Relaxed surfaces of Ca2Cu2Ag (Cmmm)

Miller indices refer to the conventional cell with roughly a = 4.0 Å, b = 14.1 Å, c = 4.0 Å. A slab's termination, or an adsorbate's site, needn't be the most stable one. Unless it was free, the lattice is the bulk crystal's, which may come from another functional.

A (010) slab (2 Ag, 4 Ca and 4 Cu atoms), relaxed in r2SCAN with the first 4 atoms held:
10
Lattice="3.8773 0 0 0 4.0621 0 0 0 26.9313" pbc="T T F"
Ca 0 2.031 10.82
Ag 1.939 0 12.584
Ca 0 2.031 14.347
Cu 1.939 0 15.318
Ca 0 0 7.503
Cu 1.939 2.031 8.528
Cu 1.939 0 9.823
Cu 1.939 2.031 16.625
Ca 0 0 17.755
Ag 1.939 2.031 19.221

A (010) slab (4 Ag, 8 Ca and 8 Cu atoms), relaxed in r2SCAN:
20
Lattice="3.8773 0 0 0 8.1241 0 0 0 28.6947" pbc="T T F"
Ag 1.939 6.093 7.712
Ca 0 4.069 9.214
Ca 0 8.117 9.214
Cu 1.939 2.031 10.322
Cu 1.939 6.093 10.297
Cu 1.939 4.069 11.607
Cu 1.939 8.117 11.607
Ca 0 2.031 12.577
Ca 0 6.093 12.587
Ag 1.939 4.067 14.347
Ag 1.939 8.119 14.347
Ca 0 2.031 16.118
Ca 0 6.093 16.108
Cu 1.939 4.069 17.088
Cu 1.939 8.117 17.088
Cu 1.939 2.031 18.372
Cu 1.939 6.093 18.398
Ca 0 4.069 19.481
Ca 0 8.117 19.481
Ag 1.939 6.093 20.983

A (041) slab (6 Ag, 12 Ca and 12 Cu atoms), relaxed in r2SCAN:
30
Lattice="4.0621 0 0 2.031 10.3384 0 0 0 28.8689" pbc="T T F"
Cu 4.062 4.856 7.68
Ca 4.062 7.866 7.904
Ca 2.031 2.629 8.005
Ag 2.031 10.336 8.401
Cu 2.031 5.776 8.488
Cu 4.062 2.048 10.071
Ag 2.031 7.69 10.438
Ca 4.062 5 10.523
Ca 4.062 10.225 10.708
Cu 2.031 2.912 11.079
Cu 2.031 9.373 12.677
Ca 4.062 2.062 13.115
Ag 2.031 4.67 13.148
Ca 4.062 7.301 13.163
Cu 4.062 10.292 13.716
Cu 2.031 6.501 15.152
Ag 2.031 1.785 15.721
Ca 2.031 9.492 15.706
Ca 4.062 4.393 15.754
Cu 4.062 7.42 16.192
Cu 2.031 3.543 17.79
Ca 2.031 6.568 18.161
Ca 4.062 1.455 18.346
Ag 4.062 9.103 18.431
Cu 4.062 4.406 18.798
Cu 2.031 0.679 20.381
Ag 4.062 6.457 20.468
Ca 2.031 3.826 20.864
Ca 2.031 8.928 20.965
Cu 4.062 1.598 21.189

A (061) slab (12 Ag, 24 Ca and 24 Cu atoms), relaxed in r2SCAN:
60
Lattice="4.0621 0 0 0 26.9852 0 0 0 26.8089" pbc="T T F"
Ag 2.031 25.47 7.639
Ca 0 0.884 8.056
Cu 2.031 3.108 8.119
Ca 2.031 14.46 8.098
Cu 0 16.626 8.069
Ca 2.031 5.958 8.885
Ca 0 19.481 8.857
Cu 0 3.812 9.107
Cu 2.031 17.34 9.077
Ag 0 8.25 9.81
Ag 2.031 21.762 9.807
Ca 0 24.389 9.828
Ca 2.031 10.901 9.874
Cu 0 13.197 9.907
Cu 2.031 26.673 9.92
Ca 2.031 2.543 10.921
Ca 0 16.076 10.885
Cu 2.031 13.848 11.014
Cu 0 0.363 11.051
Ag 2.031 18.779 11.34
Ag 0 5.261 11.356
Cu 0 9.945 11.806
Cu 2.031 23.447 11.818
Ca 0 21.189 12.05
Ca 2.031 7.696 12.054
Ca 0 12.728 12.866
Ca 2.031 26.239 12.864
Cu 2.031 10.612 12.96
Cu 0 24.112 12.96
Ag 0 1.803 13.42
Ag 2.031 15.276 13.389
Cu 0 6.468 13.849
Cu 2.031 19.953 13.849
Ca 2.031 4.351 13.943
Ca 0 17.825 13.945
Ca 0 9.384 14.755
Ca 2.031 22.875 14.759
Cu 2.031 7.134 15.003
Cu 0 20.618 14.991
Ag 2.031 11.818 15.452
Ag 0 25.286 15.469
Cu 0 3.232 15.795
Cu 2.031 16.717 15.758
Ca 2.031 1.004 15.924
Ca 0 14.536 15.888
Cu 2.031 3.883 16.902
Ca 0 6.179 16.935
Cu 0 17.391 16.889
Ag 2.031 8.83 16.999
Ca 2.031 19.676 16.981
Ag 0 22.303 17.002
Cu 2.031 13.267 17.702
Cu 0 26.725 17.732
Ca 0 11.122 17.924
Ca 2.031 24.584 17.952
Cu 2.031 0.453 18.74
Ca 0 2.62 18.711
Cu 0 13.972 18.69
Ca 2.031 16.195 18.753
Ag 0 18.595 19.17

A (111) slab (6 Ag, 12 Ca and 12 Cu atoms), relaxed in r2SCAN:
30
Lattice="5.6155 0 0 -1.4692 6.9797 0 0 0 29.8561" pbc="T T F"
Cu 4.306 3.806 7.678
Ca 1.49 4.615 7.716
Ag -1.307 6.389 8.254
Ca 2.968 1.189 8.445
Cu 0.142 2.094 8.572
Cu 1.633 3.16 10.208
Ca 4.442 4.11 10.475
Ag 1.627 5.862 10.703
Ca 0.291 0.605 11.172
Cu 3.096 1.556 11.354
Cu 4.535 2.603 13.033
Ca 1.73 3.559 13.172
Ag -1.081 5.276 13.612
Ca 3.194 0.032 13.893
Cu 0.384 0.979 14.126
Cu 1.869 2.056 15.73
Ca 4.675 3.003 15.963
Ag 1.865 4.739 16.244
Ca -0.946 6.456 16.684
Cu 3.333 0.432 16.823
Cu 4.772 1.479 18.502
Ca 1.962 2.43 18.684
Ag -0.844 4.153 19.153
Ca 1.957 5.905 19.381
Cu -0.849 6.855 19.648
Cu 2.111 0.941 21.284
Ca 4.901 1.846 21.412
Ag 2.091 3.626 21.602
Ca -0.706 5.4 22.14
Cu 2.093 6.209 22.178
